Relaxed surfaces of Ag2GeO3 (P212121)

Miller indices refer to the conventional cell with roughly a = 4.7 Å, b = 7.0 Å, c = 10.5 Å. A slab's termination, or an adsorbate's site, needn't be the most stable one. Unless it was free, the lattice is the bulk crystal's, which may come from another functional.

A (112) slab (32 Ag, 16 Ge and 48 O atoms), relaxed in r2SCAN with the first 36 atoms held:
96
Lattice="8.394 0 0 -3.2321 13.1037 0 0 0 27.485" pbc="T T F"
Ag 3.749 0.241 11.384
O 4.569 2.265 11.568
Ag 4.005 6.654 11.573
Ag -2.022 8.282 12.004
Ag 0.632 9.523 12.144
O 5.403 11.919 12.167
Ge 3.624 11.846 12.356
O 3.203 10.117 12.496
Ag 1.382 1.142 12.807
Ge 4.048 3.135 12.992
O 2.349 3.441 12.997
Ge 6.711 4.84 12.975
O 4.933 4.681 13.102
Ag 0.975 6.826 13.17
O -1.298 6.514 13.303
O 3.186 7.439 13.448
Ge 3.707 9.059 13.849
Ag 7.123 1.649 13.948
O 3.239 12.662 13.854
O -0.865 3.752 14.037
O 5.406 9.155 14.14
O 0.225 10.241 14.123
Ag 0.967 12.629 14.192
O 4.552 2.163 14.408
Ag -2.064 11.054 14.508
Ag 1.424 4.364 14.697
O -1.244 13.079 14.692
Ag 3.791 5.993 15.128
Ag 6.445 7.233 15.268
O 2.822 9.629 15.291
Ge 1.043 9.556 15.48
O 0.622 7.827 15.62
Ag 3.963 11.955 15.931
Ge 1.467 0.845 16.116
O -0.232 1.151 16.121
Ge 4.13 2.55 16.099
O -0.052 11.516 7.748
O 0.126 1.929 7.86
O 5.318 0.427 8.034
Ag 0.898 3.956 8.055
Ag 6.002 2.393 8.339
O 1.948 5.848 8.302
Ge 0.489 13.023 8.27
O 6.824 4.271 8.412
O 2.679 1.163 8.864
Ag 0.862 10.021 8.855
Ag 3.324 11.757 8.938
Ge 0.882 1.107 9.141
Ag 3.636 4.346 9.085
O -2.748 12.469 9.291
Ag -1.532 8.479 9.353
O -0.533 6.622 9.497
Ge 1.271 6.65 9.678
Ge 6.64 5.305 9.761
O 5.09 6.078 9.837
O 1.544 8.398 9.975
Ag 3.562 9.133 10.075
O 5.567 9.886 10.226
Ge -2.17 11.464 10.646
O 0.597 1.749 10.75
Ag 1.342 3.804 10.885
O -0.467 11.456 10.925
O 2.773 12.475 11.002
Ag 6.736 1.854 11.115
O 1.741 5.913 11.18
O 7.136 4.5 11.277
O 2.367 2.375 16.229
O 4.548 4.191 16.432
Ag 6.727 4.694 16.516
O 0.562 5.164 16.609
O 0.69 10.434 16.94
Ge 1.087 6.791 17.015
O 2.804 6.811 17.203
O 6.185 8.076 17.243
Ag 1.263 12.46 17.157
O 4.886 1.467 17.272
Ag -1.615 10.34 17.289
Ag 3.825 8.694 17.647
O -1.397 13.004 17.595
Ag 7.035 2.193 17.763
O 4.491 10.792 17.835
Ag 0.948 3.663 18.117
Ag 4.406 5.845 18.306
O 0.331 7.442 18.46
Ge -1.496 7.373 18.725
O 6.465 5.689 18.837
Ge 3.648 11.811 18.93
Ag 3.577 2.084 18.999
O 7.713 0.225 19.177
Ge 1.151 0.358 19.224
Ag 1.093 9.531 19.178
O 1.435 2.071 19.457
O 2.18 11.453 19.646
O -1.706 8.384 20.099
Ag -1.521 10.395 20.132
O -1.417 12.421 20.383
